Relaxed structures from a DFT study of gaseous CrO2I2; name: diiododioxochromium

They can include metastable forms and fragments. An ion may have rearranged or come apart. Learned potentials proposed many of the starting structures.

The neutral form of CrO2I2 (1 Cr, 2 I and 2 O atoms, singlet), relaxed in ωB97X-D3(BJ):
5
pbc="F F F"
Cr -0.165 -0.105 -0.043
O -0.175 -1.464 -0.75
O -1.594 0.328 0.297
I 0.827 1.552 -1.536
I 1.106 -0.31 2.031

The cation of CrO2I2 (1 Cr, 2 I and 2 O atoms, charge +1, doublet), relaxed in ωB97X-D3(BJ):
5
pbc="F F F"
Cr -0.493 -0.326 -0.124
O -0.394 -1.684 -0.843
O -1.895 0.174 0.27
I 1.282 1.525 -0.82
I 1.499 0.31 1.517

The anion of CrO2I2 (1 Cr, 2 I and 2 O atoms, charge -1, doublet), relaxed in ωB97X-D3(BJ):
5
pbc="F F F"
Cr -0.261 -0.174 -0.061
O -0.154 -1.561 -0.779
O -1.681 0.339 0.353
I 0.86 1.598 -1.526
I 1.235 -0.201 2.014

The neutral form of CrOI2 (1 Cr, 2 I and 1 O atoms, triplet), relaxed in ωB97X-D3(BJ):
4
pbc="F F F"
Cr -0.046 -0.028 -0.225
O -0.367 -0.198 -1.7
I 1.736 1.534 0.47
I -1.323 -1.308 1.456

The cation of CrOI2 (1 Cr, 2 I and 1 O atoms, charge +1, doublet), relaxed in ωB97X-D3(BJ):
4
pbc="F F F"
Cr -0.332 0.131 -0.598
O -0.073 -0.573 -1.902
I 1.317 1.324 0.873
I -0.911 -0.882 1.627

The anion of CrOI2 (1 Cr, 2 I and 1 O atoms, charge -1, quartet), relaxed in ωB97X-D3(BJ):
4
pbc="F F F"
Cr -0.047 -0.028 -0.225
O -0.367 -0.23 -1.776
I 1.842 1.628 0.469
I -1.428 -1.37 1.532

The neutral form of CrO2I (1 Cr, 1 I and 2 O atoms, doublet), relaxed in ωB97X-D3(BJ):
4
pbc="F F F"
Cr -0.223 -0.046 -0.087
O -0.562 0.763 -1.365
O -1.315 -0.091 1.011
I 2.099 -0.627 0.441

The cation of CrO2I (1 Cr, 1 I and 2 O atoms, charge +1, singlet), relaxed in ωB97X-D3(BJ):
4
pbc="F F F"
Cr -0.394 -0.295 -0.231
O -0.447 0.832 -1.267
O -1.187 -0.003 1.047
I 2.027 -0.534 0.452

The anion of CrO2I (1 Cr, 1 I and 2 O atoms, charge -1, triplet), relaxed in ωB97X-D3(BJ):
4
pbc="F F F"
Cr -0.279 0.09 -0.034
O -0.612 0.862 -1.394
O -1.294 -0.244 1.155
I 2.185 -0.708 0.273
